Relaxed point defects in Mg2SnO4 (P4122)

Each is one defect in a periodic cell, named by the atoms that it adds and removes. Nearby atoms may have rearranged, and its site needn't be the most stable one. Unless it was free, the lattice is the bulk crystal's, which may come from another functional.

One O vacancy (Mg32O63Sn16), relaxed in r2SCAN:
111
Lattice="6.1127 6.1127 -8.6354 6.1127 -6.1127 -8.6354 -6.1127 -6.1127 -8.6354" pbc="T T T"
Mg 4.704 -6.115 -23.745
O 4.566 -6.198 -21.658
Mg 4.583 -4.583 -20.514
O 2.922 -7.671 -19.516
O 2.922 -4.555 -19.351
O 6.184 -4.576 -19.351
Sn 7.533 -3.062 -19.427
Mg 4.571 -1.528 -18.347
Mg 10.667 -1.543 -18.33
O 1.554 -9.288 -17.353
Mg 0.017 -10.8 -17.265
O 1.535 -6.027 -17.344
Sn 3.043 -4.678 -17.276
Mg 6.096 -4.702 -17.263
O 1.556 -3.189 -17.346
O 7.658 -3.2 -17.344
O 4.549 -6.044 -17.182
O 4.548 -3.195 -17.193
Mg 1.526 -7.641 -16.187
Mg 1.538 -1.523 -16.187
Mg 7.644 -1.53 -16.192
O -0.06 -10.678 -15.175
O -0.098 -4.577 -15.178
O 5.99 -4.598 -15.17
O 3.156 -4.512 -15.197
Sn -1.423 -9.182 -15.109
Mg -1.44 -6.117 -15.108
Mg 4.532 -6.045 -15.086
Sn -1.441 -3.063 -15.106
Sn 4.675 -3.032 -15.121
Mg 4.702 0.063 -15.095
O -0.1 -7.657 -15.04
O 3.145 -7.597 -15.028
O -0.083 -1.558 -15.047
O 9.302 -1.563 -15.03
O 3.195 -1.536 -15.03
O 6.036 -1.546 -15.042
Mg 1.603 1.552 -14.067
Mg 1.513 -4.588 -14.026
Mg 7.62 -4.589 -14.03
Mg 7.664 1.514 -14.031
O -1.586 -9.04 -13.036
Sn 3.038 -7.588 -12.981
O -1.58 -6.199 -13.02
O 4.567 -6.209 -13.037
O -1.559 -2.929 -13.032
O 4.553 -2.925 -13.042
Mg 0.008 -1.417 -12.963
Sn 3.063 -1.427 -12.956
Mg 6.115 -1.426 -12.954
Sn 9.17 -1.44 -12.953
O 4.574 -0.082 -13.008
O 1.532 -9.052 -12.867
Mg -0.015 -7.534 -12.947
O 1.544 -6.205 -12.883
O 1.562 -2.92 -12.885
O 7.672 -2.934 -12.872
O 1.559 -0.07 -12.902
O 7.665 -0.088 -12.879
Mg -1.543 -4.584 -11.861
Mg 4.587 -4.582 -11.882
Mg 4.572 1.545 -11.883
O -3.201 -7.678 -10.879
O 0.07 -7.667 -10.861
O 2.916 -7.685 -10.883
O 2.921 -1.564 -10.877
O 6.196 -1.557 -10.867
O 0.091 -1.548 -10.874
Mg 1.438 -6.127 -10.81
O 0.097 -4.585 -10.752
Sn 1.434 -3.07 -10.817
Sn 7.551 -3.065 -10.791
Mg 1.422 0.001 -10.809
Mg 7.528 -0.008 -10.796
Sn 7.543 3.046 -10.78
O 6.205 4.574 -10.782
O -3.196 -4.563 -10.704
O 2.937 -4.558 -10.723
O 6.196 -4.575 -10.726
O 6.186 1.547 -10.721
O 2.911 1.551 -10.705
Mg -1.532 -1.535 -9.734
Mg 4.586 -1.54 -9.726
O -4.538 -6.006 -8.671
O 1.569 -6.05 -8.727
Mg 0.004 -4.724 -8.657
O 1.572 -3.208 -8.742
O 1.531 0.07 -8.695
O -1.546 -6.039 -8.566
O 4.58 -6.035 -8.562
Sn 3.069 -4.695 -8.646
Sn -3.025 -4.638 -8.593
O -1.523 -3.205 -8.638
O 4.551 -3.189 -8.551
O 4.544 0.069 -8.565
Sn 3.045 1.432 -8.632
Mg 6.099 1.415 -8.633
O 4.542 2.913 -8.546
Mg 1.631 -1.568 -7.649
O -0.013 -4.602 -6.576
O 3.203 -4.56 -6.564
O -2.823 -4.445 -6.552
O 3.17 1.552 -6.555
Sn -1.163 -2.874 -6.545
O 3.166 -1.576 -6.397
O -1.549 -2.898 -4.358
Sn 3.03 -1.442 -4.32
O 1.492 -0.118 -4.271
O 1.516 -2.919 -4.234
Mg -0.068 -1.436 -4.141
Mg 1.45 0.006 -2.116
